Relaxed structures: Ia-3 Mg3P2(110) on F-43m InP(110)

1 cell of Mg3P2(110) on 4 of InP(110), with [1-1-1] along [1-1-1]; the film is strained by −1.6% and −1.6% in the plane and +1.1% along its normal. The learned potential PET-MAD placed the film on the substrate, for up to three pairs of terminations. DFT then relaxed up to 6 Å on each side of the interface, with the rest of the substrate held and the rest of the film rigid, and the same atoms of each slab alone.

The strained slab of Ia-3 Mg3P2(110) alone (60 Mg and 40 P atoms), relaxed in r2SCAN+rVV10:
100
Lattice="8.3241 5.886 0 -8.3241 5.886 0 0 0 33.6" pbc="T T F"
P 4.343 6.853 6.874
P -0.076 1.481 7.144
P 0.022 7.176 7.098
Mg 2.054 2.79 7.201
Mg 6.453 5.658 7.29
P -4.48 6.931 7.336
Mg -2.25 7.9 7.288
Mg 2.289 7.986 7.441
Mg -2.342 2.656 7.546
Mg -6.645 5.731 7.657
Mg 0.024 5.57 8.975
Mg 4.004 5.663 9.072
P -2.291 9.839 9.074
Mg -4.04 5.286 9.265
Mg -0.107 8.605 9.27
P 2.129 9.83 9.302
P 2.03 4.044 9.355
Mg 0.086 2.39 9.576
P -1.931 4.02 9.573
Mg -4.331 8.354 9.584
Mg 6.28 5.158 11.316
Mg -6.477 5.576 11.334
P 0.15 6.973 11.265
Mg 2.32 8.335 11.404
P 4.139 6.631 11.471
P -4.2 6.699 11.476
Mg -2.399 2.472 11.581
Mg 1.958 5.221 11.622
Mg -1.894 5.625 11.629
P -0.218 1.05 11.681
Mg -4.13 8.367 13.339
Mg -0.165 8.256 13.391
P 1.87 9.87 13.399
Mg 0.102 2.776 13.569
P -2.113 4.005 13.614
P -2.113 9.891 13.612
Mg -4.326 5.237 13.658
P 2.229 4.029 13.826
Mg 4.264 5.639 13.834
Mg -0.097 11.416 13.888
P -4.014 6.943 15.539
Mg -2.32 2.414 15.615
Mg 2.112 8.7 15.617
Mg -1.845 5.537 15.652
P -0.034 7.242 15.749
P -0.032 1.319 15.754
Mg 1.783 5.539 15.848
Mg 2.255 2.411 15.891
Mg -2.183 8.695 15.884
P 3.95 6.949 15.962
Mg 0.03 11.41 17.618
P -2.291 4.031 17.677
Mg -4.328 5.642 17.67
Mg 4.265 5.239 17.842
Mg -0.167 2.771 17.937
P 2.048 4.008 17.89
P 2.048 9.89 17.891
Mg 0.098 8.252 18.109
P -1.936 9.865 18.103
Mg 4.068 8.371 18.163
P 0.151 1.063 19.818
Mg 2.319 2.474 19.931
Mg -2.042 5.202 19.894
Mg 1.845 5.601 19.892
P -4.191 6.655 20.029
P 4.134 6.693 20.029
Mg -2.381 8.361 20.128
Mg -6.336 5.199 20.162
Mg 6.42 5.595 20.166
P -0.211 6.955 20.243
Mg -0.165 2.37 21.945
Mg 4.194 8.367 21.894
P 1.869 3.977 21.963
Mg 0.124 8.678 22.112
P -2.104 4.002 22.153
Mg 4.001 5.232 22.182
P -2.113 9.873 22.155
Mg -0.105 5.55 22.43
Mg -4.063 5.622 22.376
P 2.244 9.92 22.365
P 4.326 6.949 24.058
Mg 2.117 2.732 24.15
Mg 6.454 5.508 24.201
Mg -2.335 8.302 24.175
P -0.014 1.27 24.263
P -0.022 7.244 24.343
Mg -2.135 2.808 24.449
Mg -6.53 5.446 24.497
Mg 2.297 8.329 24.511
P -4.329 6.844 24.589
Mg -0.051 5.343 25.928
Mg 3.895 5.494 25.991
Mg -4.009 4.842 26.226
Mg -0.119 9.074 26.259
P -2.37 9.956 26.276
Mg 0.039 2.408 26.518
P 2.019 3.953 26.451
Mg -4.286 8.435 26.511
P 2.101 9.843 26.51
P -1.864 3.893 26.698

The interface (44 In, 60 Mg and 84 P atoms), relaxed in r2SCAN+rVV10:
188
Lattice="8.3241 5.886 0 -8.3241 5.886 0 0 0 56" pbc="T T F"
P -2.083 4.235 6.65
P 2.079 4.235 6.65
P -2.083 10.121 6.65
P 2.079 10.121 6.65
In -4.165 5.468 7.311
In -0.003 5.468 7.311
In 4.159 5.468 7.311
In -0.003 11.354 7.311
In -2.079 2.93 8.87
In 2.084 2.93 8.87
In -2.079 8.816 8.87
In 2.084 8.816 8.87
P 0.002 1.466 8.97
P -4.16 7.352 8.97
P 0.002 7.352 8.97
P 4.164 7.352 8.97
P -2.08 4.383 11.004
P 2.082 4.383 11.004
P -2.08 10.269 11.004
P 2.082 10.269 11.004
In -4.16 5.865 11.064
In 0.002 5.865 11.064
In 4.164 5.865 11.064
In 0.002 11.752 11.064
P 0 1.472 13.11
In -2.081 2.943 13.11
In 2.081 2.943 13.11
P -4.162 7.357 13.11
P 0 7.358 13.11
P 4.162 7.357 13.11
In -2.081 8.829 13.11
In 2.081 8.829 13.11
In 0 0 15.191
P -6.243 4.414 15.191
P -2.081 4.415 15.191
P 2.081 4.415 15.191
P 6.243 4.414 15.191
In -4.162 5.886 15.191
In 0 5.886 15.191
In 4.162 5.886 15.191
P 0 1.472 17.272
In -2.081 2.943 17.272
In 2.081 2.943 17.272
P -4.162 7.357 17.272
P 0 7.358 17.272
P 4.162 7.357 17.272
In -2.081 8.829 17.272
In 2.081 8.829 17.272
In 0 0 19.353
P -6.243 4.414 19.353
P -2.081 4.415 19.353
P 2.081 4.415 19.353
P 6.243 4.414 19.353
In -4.162 5.886 19.353
In 0 5.886 19.353
In 4.162 5.886 19.353
P 0 1.472 21.434
In -2.081 2.943 21.434
In 2.081 2.943 21.434
P -4.162 7.357 21.434
P 0 7.358 21.434
P 4.162 7.357 21.434
In -2.081 8.829 21.434
In 2.081 8.829 21.434
P -2.076 4.407 23.515
P 2.086 4.432 23.49
In -4.162 5.866 23.481
In -0.001 5.886 23.507
In 4.174 5.892 23.521
P -2.088 10.28 23.545
P 2.078 10.29 23.53
In -0.012 11.755 23.495
P -4.178 7.365 25.522
P 0.021 1.484 25.551
In -2.076 2.934 25.592
In 2.088 2.976 25.571
P -0.012 7.358 25.58
P 4.17 7.353 25.621
In 2.078 8.797 25.6
In -2.089 8.818 25.656
In -4.233 5.809 27.494
In -0.033 11.64 27.49
In 4.192 5.772 27.63
In 0.046 5.856 27.618
P -2.087 4.401 27.695
P 2.08 4.374 27.661
P -2.075 10.165 27.807
P 2.066 10.152 27.782
Mg -2.019 2.698 29.565
Mg 2.021 2.832 29.608
P -4.34 7.118 29.695
Mg 2.149 8.322 29.68
P 0.003 1.158 29.805
P 0.008 7.057 29.878
Mg -2.215 5.897 30.009
P 4.318 7.018 29.961
Mg 6.387 5.369 30.11
Mg -6.252 5.589 30.194
P -1.901 4.075 31.77
Mg 0.307 5.5 31.848
Mg -0.248 8.643 31.817
Mg -4.09 8.244 31.891
P 2.083 3.769 32.011
Mg 3.86 5.516 32.041
P 2.051 9.716 31.958
Mg -0.062 2.34 32.12
Mg 4.339 8.644 32.092
P -2.283 10.01 32.242
Mg -6.183 5.51 33.84
Mg -2.218 5.38 33.901
P -0.195 6.998 33.892
Mg 6.355 5.826 34.093
P -4.162 7.025 34.137
P 4.135 7.046 34.101
Mg 1.918 8.272 34.161
P 0.174 1.177 34.34
Mg 2.218 2.783 34.361
Mg -2.143 8.552 34.411
Mg 3.94 5.445 36.129
Mg 0.053 5.844 36.131
P 2.246 9.982 36.055
Mg 4.414 8.572 36.169
P -2.096 4.391 36.266
P -2.095 10.239 36.266
Mg -0.286 2.685 36.365
Mg -4.241 5.847 36.4
Mg 0.191 11.337 36.403
P 1.884 4.091 36.48
Mg -2.035 8.565 38.132
P 3.965 7.062 38.191
Mg 1.93 8.676 38.183
P -0.018 1.155 38.406
Mg 2.197 2.384 38.362
P -0.018 7.041 38.404
Mg 6.093 5.809 38.45
Mg -1.965 5.406 38.626
P -4 7.017 38.618
Mg 1.998 5.515 38.68
P -1.919 9.989 40.331
Mg -0.225 2.746 40.407
Mg 4.207 8.232 40.409
Mg 0.25 11.395 40.444
P 2.063 3.841 40.546
P 2.061 9.69 40.541
Mg -4.446 5.506 40.64
Mg -0.088 8.236 40.676
Mg -3.974 8.635 40.683
P -2.279 4.096 40.754
Mg 2.125 5.521 42.41
P -0.196 1.128 42.469
Mg 6.092 5.404 42.462
Mg -1.964 5.806 42.634
Mg 1.929 2.389 42.729
P -4.18 7.038 42.682
P 4.143 7.042 42.683
P 0.159 7.067 42.895
Mg 2.193 8.68 42.901
Mg -2.161 2.675 42.955
P 2.249 4.116 44.61
Mg -4.388 5.414 44.657
Mg -3.895 8.572 44.704
Mg 0.075 11.699 44.662
P -2.087 4.345 44.809
P 6.218 4.409 44.812
Mg 0.184 5.48 44.95
Mg -0.282 8.601 44.88
Mg 4.078 5.887 44.971
P 1.887 9.961 45.017
Mg -1.959 2.686 46.693
Mg 1.957 2.759 46.701
P -4.354 7.016 46.706
P 0.007 1.114 46.921
Mg -2.241 5.765 47.019
P -0.102 7.115 46.976
Mg 2.139 8.333 47.014
Mg 6.351 5.394 47.207
P 4.325 7.099 47.205
Mg -6.311 5.48 47.306
Mg 0.366 5.321 48.608
Mg -3.94 8.396 48.724
Mg -0.249 8.973 48.836
P -1.801 4.115 48.937
Mg -4.041 3.175 48.991
Mg 3.916 5.401 49.002
Mg -0.012 2.385 49.068
P 2.118 3.679 49.122
P 2.015 9.775 49.181
P -2.309 10.084 49.393

The strained slab of Ia-3 Mg3P2(110) alone (60 Mg and 40 P atoms), relaxed in r2SCAN+rVV10:
100
Lattice="8.3241 5.886 0 -8.3241 5.886 0 0 0 33.6" pbc="T T F"
P -4.409 7.135 6.859
P 0.024 1.176 7.121
Mg -1.998 2.58 7.069
Mg 2.001 2.741 7.06
P -0.043 7.064 7.064
Mg -2.264 6.17 7.346
P 4.402 6.951 7.306
Mg 2.166 7.894 7.311
Mg 6.457 5.521 7.579
Mg -6.225 5.697 7.655
P -1.944 4.183 8.982
Mg 0.268 5.575 9.08
Mg -4.139 8.212 9.129
Mg -0.261 8.58 9.071
P 2.067 9.678 9.239
P 2.059 3.852 9.327
Mg -0.075 2.39 9.433
Mg 3.902 5.521 9.389
Mg 4.383 8.603 9.406
P -2.284 9.971 9.539
Mg -2.22 5.397 11.202
Mg -6.182 5.488 11.155
P -0.194 6.986 11.216
Mg 6.364 5.805 11.401
P -4.176 7.026 11.431
P 4.152 7.046 11.438
Mg 1.917 8.248 11.478
P 0.173 1.176 11.634
Mg 2.215 2.783 11.662
Mg -2.138 8.535 11.717
Mg 3.937 5.436 13.431
Mg 0.051 5.835 13.433
P 2.243 9.973 13.357
Mg 4.411 8.563 13.47
P -2.099 4.382 13.568
P -2.097 10.23 13.568
Mg -0.289 2.676 13.668
Mg -4.243 5.838 13.702
Mg 0.188 11.328 13.705
P 1.881 4.082 13.782
Mg -2.038 8.556 15.434
P 3.962 7.053 15.493
Mg 1.928 8.667 15.485
P -0.021 1.146 15.708
Mg 2.194 2.375 15.664
P -0.02 7.032 15.706
Mg 6.091 5.8 15.752
Mg -1.967 5.397 15.928
P -4.003 7.008 15.921
Mg 1.995 5.506 15.982
P -1.922 9.98 17.634
Mg -0.228 2.737 17.709
Mg 4.205 8.223 17.711
Mg 0.247 11.386 17.747
P 2.061 3.832 17.848
P 2.059 9.681 17.843
Mg -4.448 5.498 17.942
Mg -0.091 8.227 17.978
Mg -3.976 8.626 17.985
P -2.282 4.088 18.056
Mg 2.122 5.512 19.712
P -0.199 1.119 19.771
Mg 6.089 5.395 19.764
Mg -1.966 5.797 19.936
Mg 1.926 2.38 20.031
P -4.183 7.029 19.984
P 4.141 7.033 19.985
P 0.156 7.058 20.197
Mg 2.19 8.671 20.203
Mg -2.164 2.666 20.258
P 2.247 4.107 21.912
Mg -4.391 5.405 21.959
Mg -3.898 8.563 22.006
Mg 0.072 11.691 21.964
P -2.089 4.336 22.111
P 6.215 4.4 22.114
Mg -0.285 8.592 22.182
Mg 0.181 5.471 22.252
Mg 4.075 5.878 22.273
P 1.884 9.953 22.319
Mg -1.962 2.677 23.995
Mg 1.954 2.75 24.003
P -4.357 7.007 24.008
P 0.005 1.105 24.223
Mg -2.244 5.756 24.321
P -0.104 7.107 24.278
Mg 2.136 8.324 24.316
Mg 6.348 5.385 24.509
P 4.322 7.09 24.507
Mg -6.314 5.471 24.608
Mg 0.364 5.312 25.91
Mg -3.943 8.387 26.026
Mg -0.252 8.964 26.138
P -1.804 4.106 26.239
Mg -4.044 3.166 26.293
Mg 3.913 5.392 26.304
Mg -0.015 2.376 26.369
P 2.116 3.671 26.424
P 2.013 9.766 26.483
P -2.312 10.075 26.695
